Relaxed structures from a DFT study of these cases:
- a 2-atom Cu cluster on Ge(100)-(2×1), with one H on each dimer atom
- a single Cu adatom on Ge(100)-(2×1), with one H on each dimer atom
- a 3-atom Cu cluster on Ge(100)-(2×1), with one H on each dimer atom
- a 4-atom Cu cluster on Ge(100)-(2×1), with one H on each dimer atom
- a 5-atom Cu cluster on Ge(100)-(2×1), with one H on each dimer atom
- a 6-atom Cu cluster on Ge(100)-(2×1), with one H on each dimer atom

They can include metastable forms and reference structures, such as a clean host or a free molecule. Learned potentials proposed many of the starting structures, and made any amorphous part.

A slab (Cu4Ge56H24), relaxed in r2SCAN+rVV10 with the first 32 atoms held:
84
Lattice="11.3135 0 0 0 11.3135 0 0 0 29.2" pbc="T T F"
H 3.676 0.85 2.007
H 9.33 0.848 2
H 4.807 1.982 2.007
H 10.466 1.984 2
H 0.845 3.676 2
H 6.504 3.679 2.007
H 1.981 4.812 2
H 7.635 4.81 2.007
H 3.673 6.505 2
H 9.332 6.507 2.007
H 4.81 7.641 2
H 10.464 7.638 2.007
H 0.847 9.335 2.007
H 6.502 9.333 2
H 1.979 10.467 2.007
H 7.638 10.469 2
Ge 2.827 0.002 2.937
Ge 8.484 0.002 2.937
Ge -0.001 2.83 2.937
Ge 5.656 2.83 2.937
Ge 2.827 5.659 2.937
Ge 8.484 5.659 2.937
Ge -0.001 8.487 2.937
Ge 5.656 8.487 2.937
Ge 1.413 1.416 4.352
Ge 7.07 1.416 4.352
Ge 4.241 4.244 4.352
Ge 9.898 4.244 4.352
Ge 1.413 7.073 4.352
Ge 7.07 7.073 4.352
Ge 4.241 9.901 4.352
Ge 9.898 9.901 4.352
Ge 0.02 5.648 5.75
Ge 11.304 0.007 5.751
Ge 8.489 2.822 5.751
Ge 2.816 2.851 5.75
Ge 5.631 5.677 5.764
Ge 2.846 8.463 5.765
Ge 8.462 8.508 5.768
Ge 5.677 11.293 5.767
Ge 4.259 1.441 7.098
Ge 7.062 4.247 7.111
Ge 9.923 7.09 7.099
Ge 1.416 9.894 7.111
Ge 9.851 1.368 7.194
Ge 1.429 4.26 7.215
Ge 4.217 7.048 7.256
Ge 7.049 9.88 7.267
Ge 2.856 0.006 8.447
Ge 8.488 5.687 8.447
Ge 5.659 2.839 8.51
Ge 0.007 8.491 8.51
Ge 11.291 2.809 8.567
Ge 5.621 8.452 8.725
Ge 8.473 11.304 8.704
Ge 2.805 5.637 8.753
Ge 1.492 1.343 9.987
Ge 6.99 1.453 10.014
Ge 9.825 4.323 9.987
Ge 7.194 7.041 10.019
Ge 9.935 9.821 10.014
Ge 4.211 10.026 10.019
Ge 4.309 4.196 10.122
Ge 1.365 7.141 10.121
Cu 0.756 3.587 10.716
Ge 6.379 5.066 11.225
Ge 2.235 9.211 11.225
Ge 5.159 0.534 11.324
Ge 3.29 2.322 11.348
Ge 8.068 3.249 11.27
Ge 10.805 6.122 11.347
Ge 9.017 7.99 11.324
Ge 0.418 10.9 11.269
Cu 2.27 5.096 11.583
Cu 4.413 5.607 12.399
Cu 2.771 7.243 12.395
H 5.626 0.026 12.705
H 8.452 2.906 12.717
H 8.51 8.456 12.706
H 0.074 11.283 12.717
H 2.981 2.556 12.837
H 5.992 5.436 12.82
H 11.043 5.806 12.833
H 2.606 8.822 12.819

A slab (Cu4Ge56H24), relaxed in r2SCAN+rVV10 with the first 32 atoms held:
84
Lattice="11.3135 0 0 0 11.3135 0 0 0 29.2" pbc="T T F"
H 3.676 0.85 2.007
H 9.33 0.848 2
H 4.807 1.982 2.007
H 10.466 1.984 2
H 0.845 3.676 2
H 6.504 3.679 2.007
H 1.981 4.812 2
H 7.635 4.81 2.007
H 3.673 6.505 2
H 9.332 6.507 2.007
H 4.81 7.641 2
H 10.464 7.638 2.007
H 0.847 9.335 2.007
H 6.502 9.333 2
H 1.979 10.467 2.007
H 7.638 10.469 2
Ge 2.827 0.002 2.937
Ge 8.484 0.002 2.937
Ge -0.001 2.83 2.937
Ge 5.656 2.83 2.937
Ge 2.827 5.659 2.937
Ge 8.484 5.659 2.937
Ge -0.001 8.487 2.937
Ge 5.656 8.487 2.937
Ge 1.413 1.416 4.352
Ge 7.07 1.416 4.352
Ge 4.241 4.244 4.352
Ge 9.898 4.244 4.352
Ge 1.413 7.073 4.352
Ge 7.07 7.073 4.352
Ge 4.241 9.901 4.352
Ge 9.898 9.901 4.352
Ge 11.289 0.024 5.761
Ge 8.506 2.807 5.762
Ge 2.807 2.86 5.756
Ge 0.029 5.638 5.755
Ge 5.638 5.674 5.759
Ge 2.843 8.47 5.76
Ge 8.46 8.502 5.762
Ge 5.67 11.291 5.761
Ge 4.244 1.428 7.079
Ge 7.072 4.241 7.091
Ge 9.911 7.075 7.079
Ge 1.409 9.904 7.09
Ge 4.225 7.055 7.244
Ge 9.899 1.416 7.26
Ge 1.418 4.249 7.253
Ge 7.081 9.913 7.26
Ge 2.809 0.035 8.434
Ge 8.517 5.641 8.434
Ge 5.664 2.824 8.458
Ge 11.305 8.496 8.458
Ge 8.482 -0.001 8.729
Ge 0.009 2.84 8.713
Ge 2.83 5.661 8.736
Ge 5.636 8.467 8.7
Ge 1.488 1.349 10.011
Ge 6.998 1.492 10.015
Ge 4.327 4.158 10.014
Ge 9.831 4.319 10.011
Ge 7.2 6.975 10.017
Ge 1.326 7.159 10.012
Ge 9.975 9.83 10.015
Ge 4.142 10.032 10.017
Cu 4.945 7.783 11.035
Ge 5.134 0.55 11.291
Ge 3.353 2.307 11.281
Ge 7.992 3.329 11.27
Ge 6.203 5.123 11.28
Ge 10.79 6.184 11.28
Ge 9.033 7.965 11.291
Ge 2.292 9.031 11.283
Ge 0.499 10.823 11.271
H 5.508 0.137 12.724
H 2.971 2.696 12.719
H 8.393 2.93 12.703
H 11.179 5.802 12.718
H 8.62 8.339 12.724
H 0.098 11.225 12.703
Cu 5.074 6.29 12.93
Cu 3.457 7.908 12.936
H 6.004 5.033 13.04
H 2.199 8.833 13.047
Cu 3.842 6.67 14.863

A slab (Cu4Ge56H24), relaxed in r2SCAN+rVV10 with the first 32 atoms held:
84
Lattice="11.3135 0 0 0 11.3135 0 0 0 29.2" pbc="T T F"
H 3.676 0.85 2.007
H 9.33 0.848 2
H 4.807 1.982 2.007
H 10.466 1.984 2
H 0.845 3.676 2
H 6.504 3.679 2.007
H 1.981 4.812 2
H 7.635 4.81 2.007
H 3.673 6.505 2
H 9.332 6.507 2.007
H 4.81 7.641 2
H 10.464 7.638 2.007
H 0.847 9.335 2.007
H 6.502 9.333 2
H 1.979 10.467 2.007
H 7.638 10.469 2
Ge 2.827 0.002 2.937
Ge 8.484 0.002 2.937
Ge -0.001 2.83 2.937
Ge 5.656 2.83 2.937
Ge 2.827 5.659 2.937
Ge 8.484 5.659 2.937
Ge -0.001 8.487 2.937
Ge 5.656 8.487 2.937
Ge 1.413 1.416 4.352
Ge 7.07 1.416 4.352
Ge 4.241 4.244 4.352
Ge 9.898 4.244 4.352
Ge 1.413 7.073 4.352
Ge 7.07 7.073 4.352
Ge 4.241 9.901 4.352
Ge 9.898 9.901 4.352
Ge 5.658 5.656 5.734
Ge 2.824 8.49 5.735
Ge 11.292 0.022 5.78
Ge 2.821 2.837 5.755
Ge 8.503 2.811 5.78
Ge 0.005 5.653 5.755
Ge 8.477 8.492 5.755
Ge 5.66 11.309 5.755
Ge 4.241 1.416 7.135
Ge 7.064 4.25 7.131
Ge 4.241 7.073 7.106
Ge 9.898 7.073 7.135
Ge 1.417 9.896 7.131
Ge 1.44 4.272 7.195
Ge 7.042 9.875 7.194
Ge 9.898 1.417 7.28
Ge 5.642 2.852 8.518
Ge 8.462 5.671 8.519
Ge 0.019 8.475 8.519
Ge 2.838 11.294 8.518
Ge 2.873 5.705 8.602
Ge 5.609 8.442 8.603
Ge 0.053 2.886 8.662
Ge 8.428 11.261 8.661
Ge 1.508 1.421 10.002
Ge 6.973 1.411 10.001
Ge 9.902 4.34 10.002
Ge 9.892 9.806 10.002
Ge 4.407 4.132 10.247
Ge 7.181 6.907 10.245
Ge 1.299 7.24 10.246
Ge 4.074 10.013 10.244
Cu 3.291 6.123 10.898
Cu 5.186 8.018 10.898
Ge 8.249 3.063 11.26
Ge 0.231 11.082 11.262
Ge 5.125 0.555 11.394
Ge 3.357 2.274 11.395
Ge 6.532 4.782 11.374
Ge 10.755 6.19 11.395
Ge 9.036 7.958 11.394
Ge 1.949 9.364 11.376
Cu 5.058 6.249 12.496
Cu 3.417 7.89 12.497
H 11.13 0.183 12.681
H 8.66 2.651 12.68
H 5.57 0.201 12.821
H 2.912 2.629 12.822
H 11.11 5.746 12.823
H 8.681 8.403 12.821
H 6.169 5.146 12.983
H 2.314 9.001 12.984

A slab (Cu4Ge56H24), relaxed in r2SCAN+rVV10 with the first 32 atoms held:
84
Lattice="11.3135 0 0 0 11.3135 0 0 0 29.2" pbc="T T F"
H 3.676 0.85 2.007
H 9.33 0.848 2
H 4.807 1.982 2.007
H 10.466 1.984 2
H 0.845 3.676 2
H 6.504 3.679 2.007
H 1.981 4.812 2
H 7.635 4.81 2.007
H 3.673 6.505 2
H 9.332 6.507 2.007
H 4.81 7.641 2
H 10.464 7.638 2.007
H 0.847 9.335 2.007
H 6.502 9.333 2
H 1.979 10.467 2.007
H 7.638 10.469 2
Ge 2.827 0.002 2.937
Ge 8.484 0.002 2.937
Ge -0.001 2.83 2.937
Ge 5.656 2.83 2.937
Ge 2.827 5.659 2.937
Ge 8.484 5.659 2.937
Ge -0.001 8.487 2.937
Ge 5.656 8.487 2.937
Ge 1.413 1.416 4.352
Ge 7.07 1.416 4.352
Ge 4.241 4.244 4.352
Ge 9.898 4.244 4.352
Ge 1.413 7.073 4.352
Ge 7.07 7.073 4.352
Ge 4.241 9.901 4.352
Ge 9.898 9.901 4.352
Ge 0.019 5.633 5.748
Ge 2.821 2.847 5.763
Ge 8.508 2.804 5.75
Ge 5.62 5.682 5.758
Ge 2.845 8.47 5.767
Ge 8.457 8.528 5.758
Ge 5.673 11.304 5.764
Ge 11.306 11.309 5.754
Ge 4.245 1.415 7.125
Ge 7.051 4.23 7.072
Ge 9.896 7.075 7.063
Ge 1.415 9.888 7.131
Ge 9.907 1.394 7.214
Ge 1.404 4.229 7.233
Ge 4.233 7.082 7.265
Ge 7.097 9.958 7.268
Ge 8.405 5.716 8.398
Ge 2.794 0.034 8.509
Ge 5.685 2.828 8.499
Ge 0.01 8.423 8.481
Ge 11.289 2.797 8.685
Ge 2.804 5.642 8.698
Ge 5.65 8.548 8.689
Ge 8.554 0.043 8.798
Ge 9.782 4.369 9.874
Ge 4.326 4.203 9.985
Ge 7.113 7.054 9.983
Ge 9.969 9.747 10.022
Ge 4.155 9.998 10.025
Ge 1.421 1.382 10.112
Ge 6.992 1.511 10.137
Ge 1.351 7.099 10.066
Cu 9.476 1.785 10.437
Ge 3.412 2.323 11.265
Ge 7.887 3.556 11.334
Ge 6.076 5.284 11.278
Ge 10.732 6.128 11.291
Ge 8.976 7.93 11.303
Ge 2.365 8.944 11.322
Ge 0.538 10.662 11.259
Ge 5.143 0.497 11.367
Cu 10.965 1.333 12.216
Cu 10.356 3.608 12.266
Cu 1.328 2.97 12.383
H 10.959 5.273 12.668
H 5.65 5.712 12.695
H 8.572 8.325 12.734
H 5.481 0.101 12.815
H 2.938 2.843 12.777
H 8.585 3.462 12.792
H 2.773 8.566 12.757
H 0.108 11.13 12.792

A slab (Cu4Ge56H24), relaxed in r2SCAN+rVV10 with the first 32 atoms held:
84
Lattice="11.3135 0 0 0 11.3135 0 0 0 29.2" pbc="T T F"
H 3.676 0.85 2.007
H 9.33 0.848 2
H 4.807 1.982 2.007
H 10.466 1.984 2
H 0.845 3.676 2
H 6.504 3.679 2.007
H 1.981 4.812 2
H 7.635 4.81 2.007
H 3.673 6.505 2
H 9.332 6.507 2.007
H 4.81 7.641 2
H 10.464 7.638 2.007
H 0.847 9.335 2.007
H 6.502 9.333 2
H 1.979 10.467 2.007
H 7.638 10.469 2
Ge 2.827 0.002 2.937
Ge 8.484 0.002 2.937
Ge -0.001 2.83 2.937
Ge 5.656 2.83 2.937
Ge 2.827 5.659 2.937
Ge 8.484 5.659 2.937
Ge -0.001 8.487 2.937
Ge 5.656 8.487 2.937
Ge 1.413 1.416 4.352
Ge 7.07 1.416 4.352
Ge 4.241 4.244 4.352
Ge 9.898 4.244 4.352
Ge 1.413 7.073 4.352
Ge 7.07 7.073 4.352
Ge 4.241 9.901 4.352
Ge 9.898 9.901 4.352
Ge 2.807 2.836 5.746
Ge 11.308 5.647 5.75
Ge 11.292 0.038 5.766
Ge 8.52 2.809 5.771
Ge 5.666 5.661 5.752
Ge 2.845 8.476 5.753
Ge 8.45 8.511 5.759
Ge 5.681 11.283 5.76
Ge 4.233 1.394 7.086
Ge 7.113 4.262 7.121
Ge 9.854 7.058 7.098
Ge 1.418 9.916 7.096
Ge 1.365 4.203 7.195
Ge 4.306 7.109 7.199
Ge 9.931 1.448 7.286
Ge 7.076 9.905 7.271
Ge 5.706 2.781 8.414
Ge 11.228 8.546 8.408
Ge 2.822 0.007 8.49
Ge 2.804 5.684 8.478
Ge 8.511 5.652 8.558
Ge 8.51 0.016 8.704
Ge 5.679 8.462 8.739
Ge 0.004 2.882 8.801
Ge 1.191 7.15 9.925
Ge 7.043 1.501 10.015
Ge 4.378 4.086 9.989
Ge 9.937 9.821 10.04
Ge 4.198 9.966 10.009
Ge 1.521 1.369 10.068
Ge 7.177 7.026 10.1
Ge 9.924 4.447 10.18
Cu 2.482 5.259 10.721
Ge 2.231 9.052 11.154
Ge 5.22 0.47 11.264
Ge 3.454 2.214 11.32
Ge 8.029 3.346 11.318
Ge 6.2 5.09 11.283
Ge 0.488 10.828 11.266
Ge 9.068 7.952 11.37
Ge 10.926 6.181 11.722
Cu 2.002 6.933 12.395
H 0.676 3.327 12.583
Cu 3.9 5.424 12.571
H 5.622 0.066 12.691
Cu 1.382 4.668 12.704
H 2.501 8.507 12.707
H 8.559 8.514 12.716
H 0.157 11.13 12.734
H 3.203 2.607 12.785
H 8.296 2.923 12.772
H 5.581 5.417 12.789

A slab (Cu4Ge56H24), relaxed in r2SCAN+rVV10 with the first 32 atoms held:
84
Lattice="11.3135 0 0 0 11.3135 0 0 0 29.2" pbc="T T F"
H 3.676 0.85 2.007
H 9.33 0.848 2
H 4.807 1.982 2.007
H 10.466 1.984 2
H 0.845 3.676 2
H 6.504 3.679 2.007
H 1.981 4.812 2
H 7.635 4.81 2.007
H 3.673 6.505 2
H 9.332 6.507 2.007
H 4.81 7.641 2
H 10.464 7.638 2.007
H 0.847 9.335 2.007
H 6.502 9.333 2
H 1.979 10.467 2.007
H 7.638 10.469 2
Ge 2.827 0.002 2.937
Ge 8.484 0.002 2.937
Ge -0.001 2.83 2.937
Ge 5.656 2.83 2.937
Ge 2.827 5.659 2.937
Ge 8.484 5.659 2.937
Ge -0.001 8.487 2.937
Ge 5.656 8.487 2.937
Ge 1.413 1.416 4.352
Ge 7.07 1.416 4.352
Ge 4.241 4.244 4.352
Ge 9.898 4.244 4.352
Ge 1.413 7.073 4.352
Ge 7.07 7.073 4.352
Ge 4.241 9.901 4.352
Ge 9.898 9.901 4.352
Ge 11.294 0.012 5.761
Ge 8.507 2.806 5.755
Ge 2.815 2.85 5.753
Ge 0.022 5.636 5.755
Ge 5.622 5.684 5.76
Ge 2.846 8.472 5.772
Ge 8.46 8.517 5.751
Ge 5.678 11.29 5.758
Ge 4.252 1.419 7.088
Ge 7.064 4.242 7.072
Ge 9.907 7.094 7.07
Ge 1.409 9.903 7.12
Ge 9.889 1.396 7.242
Ge 1.432 4.248 7.235
Ge 4.229 7.069 7.271
Ge 7.067 9.899 7.255
Ge 8.436 5.719 8.402
Ge 2.851 0.01 8.472
Ge 5.676 2.82 8.452
Ge 0.003 8.463 8.48
Ge 0.006 2.824 8.648
Ge 2.814 5.654 8.738
Ge 5.651 8.495 8.716
Ge 8.495 11.286 8.725
Ge 9.877 4.421 9.848
Ge 1.502 1.369 10.008
Ge 6.978 1.45 10.023
Ge 4.302 4.116 9.99
Ge 7.158 7.018 10.023
Ge 9.975 9.783 10.036
Ge 4.147 9.97 10.03
Ge 1.276 7.092 10.065
Ge 7.956 3.408 11.119
Ge 6.159 5.141 11.224
Ge 5.104 0.512 11.308
Ge 9.045 7.901 11.316
Ge 2.282 8.984 11.27
Ge 0.532 10.777 11.258
Ge 3.417 2.355 11.47
Ge 10.809 6.107 11.499
Cu 1.071 2.513 12.132
Cu 10.118 3.743 12.206
H 8.554 3.162 12.645
H 5.53 0.107 12.73
H 5.836 5.441 12.7
H 8.591 8.335 12.722
H 2.67 8.66 12.723
H 0.173 11.156 12.712
H 11.229 3.023 13.147
Cu 2.845 3.864 13.121
Cu 0.726 4.863 13.071
H 2.15 5.113 13.845

A slab (Cu4Ge56H24), relaxed in PBEsol with the first 32 atoms held:
84
Lattice="11.3135 0 0 0 11.3135 0 0 0 29.2" pbc="T T F"
H 3.676 0.85 2.007
H 9.33 0.848 2
H 4.807 1.982 2.007
H 10.466 1.984 2
H 0.845 3.676 2
H 6.504 3.679 2.007
H 1.981 4.812 2
H 7.635 4.81 2.007
H 3.673 6.505 2
H 9.332 6.507 2.007
H 4.81 7.641 2
H 10.464 7.638 2.007
H 0.847 9.335 2.007
H 6.502 9.333 2
H 1.979 10.467 2.007
H 7.638 10.469 2
Ge 2.827 0.002 2.937
Ge 8.484 0.002 2.937
Ge -0.001 2.83 2.937
Ge 5.656 2.83 2.937
Ge 2.827 5.659 2.937
Ge 8.484 5.659 2.937
Ge -0.001 8.487 2.937
Ge 5.656 8.487 2.937
Ge 1.413 1.416 4.352
Ge 7.07 1.416 4.352
Ge 4.241 4.244 4.352
Ge 9.898 4.244 4.352
Ge 1.413 7.073 4.352
Ge 7.07 7.073 4.352
Ge 4.241 9.901 4.352
Ge 9.898 9.901 4.352
Ge 5.658 5.655 5.741
Ge 2.825 8.489 5.742
Ge 5.657 -0.001 5.765
Ge 11.291 0.023 5.786
Ge 2.826 2.833 5.765
Ge 8.506 2.808 5.787
Ge 0.002 5.657 5.765
Ge 8.482 8.488 5.765
Ge 7.066 4.248 7.144
Ge 4.242 7.073 7.12
Ge 1.418 9.896 7.144
Ge 4.242 1.416 7.166
Ge 1.441 4.272 7.204
Ge 9.899 7.072 7.166
Ge 7.042 9.873 7.203
Ge 9.899 1.416 7.296
Ge 5.646 2.861 8.553
Ge 2.873 5.704 8.624
Ge 8.453 5.668 8.553
Ge 5.611 8.441 8.625
Ge 0.031 8.476 8.553
Ge 2.837 11.284 8.553
Ge 0.056 2.886 8.68
Ge 8.428 11.259 8.679
Ge 1.508 1.421 10.034
Ge 6.976 1.41 10.034
Ge 9.904 4.338 10.035
Ge 9.893 9.806 10.034
Ge 4.419 4.142 10.292
Ge 7.17 6.894 10.29
Ge 1.312 7.249 10.292
Ge 4.065 10 10.289
Cu 3.305 6.134 10.91
Cu 5.175 8.005 10.912
Ge 8.279 3.035 11.31
Ge 0.205 11.109 11.309
Ge 5.124 0.555 11.425
Ge 3.361 2.272 11.426
Ge 6.557 4.758 11.438
Ge 10.756 6.191 11.425
Ge 9.039 7.954 11.424
Ge 1.928 9.387 11.437
Cu 5.065 6.242 12.508
Cu 3.41 7.895 12.507
H 11.092 0.222 12.734
H 8.708 2.607 12.734
H 5.571 0.209 12.866
H 2.914 2.616 12.867
H 11.1 5.744 12.867
H 8.694 8.401 12.866
H 6.157 5.158 13.059
H 2.328 8.989 13.057

A slab (Cu4Ge56H24), relaxed in rev-vdW-DF2 with the first 32 atoms held:
84
Lattice="11.3135 0 0 0 11.3135 0 0 0 29.2" pbc="T T F"
H 3.676 0.85 2.007
H 9.33 0.848 2
H 4.807 1.982 2.007
H 10.466 1.984 2
H 0.845 3.676 2
H 6.504 3.679 2.007
H 1.981 4.812 2
H 7.635 4.81 2.007
H 3.673 6.505 2
H 9.332 6.507 2.007
H 4.81 7.641 2
H 10.464 7.638 2.007
H 0.847 9.335 2.007
H 6.502 9.333 2
H 1.979 10.467 2.007
H 7.638 10.469 2
Ge 2.827 0.002 2.937
Ge 8.484 0.002 2.937
Ge -0.001 2.83 2.937
Ge 5.656 2.83 2.937
Ge 2.827 5.659 2.937
Ge 8.484 5.659 2.937
Ge -0.001 8.487 2.937
Ge 5.656 8.487 2.937
Ge 1.413 1.416 4.352
Ge 7.07 1.416 4.352
Ge 4.241 4.244 4.352
Ge 9.898 4.244 4.352
Ge 1.413 7.073 4.352
Ge 7.07 7.073 4.352
Ge 4.241 9.901 4.352
Ge 9.898 9.901 4.352
Ge 11.291 0.023 5.814
Ge 2.825 2.837 5.793
Ge 8.505 2.809 5.814
Ge 0.005 5.656 5.793
Ge 5.657 5.657 5.775
Ge 2.826 8.488 5.776
Ge 8.478 8.489 5.793
Ge 5.658 11.309 5.793
Ge 4.242 1.416 7.215
Ge 7.067 4.247 7.201
Ge 4.242 7.073 7.191
Ge 9.898 7.072 7.215
Ge 1.416 9.898 7.202
Ge 9.899 1.416 7.347
Ge 1.454 4.285 7.263
Ge 7.029 9.86 7.262
Ge 5.652 2.848 8.632
Ge 8.465 5.662 8.633
Ge 0.018 8.483 8.632
Ge 2.831 11.296 8.632
Ge 0.063 2.893 8.746
Ge 2.881 5.712 8.739
Ge 5.603 8.434 8.74
Ge 8.421 11.252 8.745
Ge 1.502 1.438 10.143
Ge 6.982 1.393 10.142
Ge 9.92 4.332 10.142
Ge 9.877 9.813 10.142
Ge 4.415 4.138 10.381
Ge 7.176 6.9 10.381
Ge 1.307 7.245 10.381
Ge 4.07 10.006 10.38
Cu 3.316 6.146 11.099
Cu 5.166 7.996 11.1
Ge 8.292 3.023 11.432
Ge 0.193 11.121 11.433
Ge 5.132 0.544 11.57
Ge 3.353 2.286 11.57
Ge 6.549 4.766 11.559
Ge 10.769 6.183 11.571
Ge 9.027 7.962 11.57
Ge 1.937 9.378 11.559
Cu 5.07 6.24 12.77
Cu 3.411 7.899 12.771
H 11.073 0.242 12.861
H 8.727 2.588 12.86
H 5.594 0.172 13.008
H 2.891 2.658 13.009
H 11.141 5.721 13.009
H 8.655 8.425 13.009
H 6.191 5.123 13.206
H 2.294 9.021 13.205

A slab (Cu4Ge56H24), relaxed in PBEsol with the first 32 atoms held:
84
Lattice="11.3135 0 0 0 11.3135 0 0 0 29.2" pbc="T T F"
H 3.676 0.85 2.007
H 9.33 0.848 2
H 4.807 1.982 2.007
H 10.466 1.984 2
H 0.845 3.676 2
H 6.504 3.679 2.007
H 1.981 4.812 2
H 7.635 4.81 2.007
H 3.673 6.505 2
H 9.332 6.507 2.007
H 4.81 7.641 2
H 10.464 7.638 2.007
H 0.847 9.335 2.007
H 6.502 9.333 2
H 1.979 10.467 2.007
H 7.638 10.469 2
Ge 2.827 0.002 2.937
Ge 8.484 0.002 2.937
Ge -0.001 2.83 2.937
Ge 5.656 2.83 2.937
Ge 2.827 5.659 2.937
Ge 8.484 5.659 2.937
Ge -0.001 8.487 2.937
Ge 5.656 8.487 2.937
Ge 1.413 1.416 4.352
Ge 7.07 1.416 4.352
Ge 4.241 4.244 4.352
Ge 9.898 4.244 4.352
Ge 1.413 7.073 4.352
Ge 7.07 7.073 4.352
Ge 4.241 9.901 4.352
Ge 9.898 9.901 4.352
Ge 2.826 2.843 5.766
Ge 8.508 2.803 5.755
Ge 0.018 5.634 5.753
Ge 5.619 5.682 5.763
Ge 2.848 8.469 5.774
Ge 8.456 8.531 5.763
Ge 5.673 11.304 5.77
Ge 11.312 11.3 5.758
Ge 4.242 1.409 7.143
Ge 7.043 4.221 7.082
Ge 9.896 7.079 7.074
Ge 9.908 1.385 7.215
Ge 1.413 4.232 7.233
Ge 1.414 9.88 7.152
Ge 4.239 7.085 7.279
Ge 7.1 9.962 7.282
Ge 8.384 5.73 8.402
Ge 2.783 0.036 8.536
Ge 5.691 2.814 8.526
Ge 0.007 8.418 8.514
Ge 11.299 2.792 8.67
Ge 2.809 5.645 8.711
Ge 5.651 8.555 8.714
Ge 8.557 0.038 8.819
Ge 9.782 4.368 9.843
Ge 4.331 4.202 10
Ge 7.112 7.055 10.017
Ge 1.398 1.383 10.141
Ge 1.35 7.085 10.096
Ge 9.956 9.735 10.062
Ge 4.148 10.003 10.054
Ge 6.995 1.498 10.175
Cu 9.5 1.804 10.385
Ge 3.4 2.332 11.283
Ge 7.903 3.552 11.333
Ge 6.085 5.27 11.302
Ge 10.737 6.082 11.312
Ge 8.992 7.894 11.341
Ge 0.54 10.642 11.286
Ge 5.125 0.506 11.407
Ge 2.366 8.933 11.353
Cu 10.952 1.319 12.203
Cu 10.322 3.597 12.249
Cu 1.3 2.975 12.342
H 10.978 5.15 12.691
H 5.672 5.682 12.739
H 2.883 2.879 12.802
H 8.646 3.48 12.813
H 8.589 8.279 12.788
H 2.773 8.569 12.804
H 0.083 11.148 12.828
H 5.448 0.112 12.871

A slab (Cu4Ge56H24), relaxed in rev-vdW-DF2 with the first 32 atoms held:
84
Lattice="11.3135 0 0 0 11.3135 0 0 0 29.2" pbc="T T F"
H 3.676 0.85 2.007
H 9.33 0.848 2
H 4.807 1.982 2.007
H 10.466 1.984 2
H 0.845 3.676 2
H 6.504 3.679 2.007
H 1.981 4.812 2
H 7.635 4.81 2.007
H 3.673 6.505 2
H 9.332 6.507 2.007
H 4.81 7.641 2
H 10.464 7.638 2.007
H 0.847 9.335 2.007
H 6.502 9.333 2
H 1.979 10.467 2.007
H 7.638 10.469 2
Ge 2.827 0.002 2.937
Ge 8.484 0.002 2.937
Ge -0.001 2.83 2.937
Ge 5.656 2.83 2.937
Ge 2.827 5.659 2.937
Ge 8.484 5.659 2.937
Ge -0.001 8.487 2.937
Ge 5.656 8.487 2.937
Ge 1.413 1.416 4.352
Ge 7.07 1.416 4.352
Ge 4.241 4.244 4.352
Ge 9.898 4.244 4.352
Ge 1.413 7.073 4.352
Ge 7.07 7.073 4.352
Ge 4.241 9.901 4.352
Ge 9.898 9.901 4.352
Ge 2.825 2.841 5.8
Ge 8.508 2.806 5.786
Ge 0.014 5.635 5.786
Ge 5.622 5.679 5.793
Ge 2.845 8.47 5.801
Ge 8.462 8.525 5.793
Ge 5.67 11.308 5.798
Ge 11.309 11.306 5.79
Ge 7.05 4.227 7.147
Ge 9.897 7.078 7.147
Ge 4.248 1.415 7.208
Ge 1.415 9.886 7.205
Ge 9.912 1.398 7.276
Ge 1.397 4.22 7.293
Ge 4.231 7.078 7.324
Ge 7.104 9.964 7.322
Ge 8.393 5.72 8.512
Ge 2.784 0.037 8.62
Ge 5.697 2.823 8.621
Ge 0.012 8.427 8.603
Ge 11.278 2.802 8.793
Ge 2.797 5.635 8.782
Ge 5.651 8.555 8.765
Ge 8.553 0.053 8.883
Ge 9.764 4.362 10.023
Ge 4.312 4.205 10.114
Ge 7.094 7.071 10.118
Ge 4.164 9.991 10.146
Ge 1.357 7.081 10.205
Ge 9.963 9.764 10.167
Ge 1.406 1.377 10.261
Ge 7.012 1.504 10.296
Cu 9.535 1.73 10.648
Ge 3.398 2.325 11.439
Ge 0.556 10.645 11.442
Ge 5.152 0.478 11.54
Ge 7.863 3.574 11.503
Ge 6.028 5.322 11.453
Ge 10.724 6.122 11.465
Ge 8.954 7.95 11.476
Ge 2.402 8.91 11.488
Cu 10.973 1.314 12.52
Cu 10.329 3.6 12.508
Cu 1.322 3.009 12.647
H 10.95 5.241 12.867
H 5.565 5.786 12.868
H 8.53 8.361 12.918
H 2.839 8.518 12.931
H 5.494 0.054 13
H 2.944 2.873 12.98
H 8.586 3.471 12.985
H 0.108 11.083 13.01
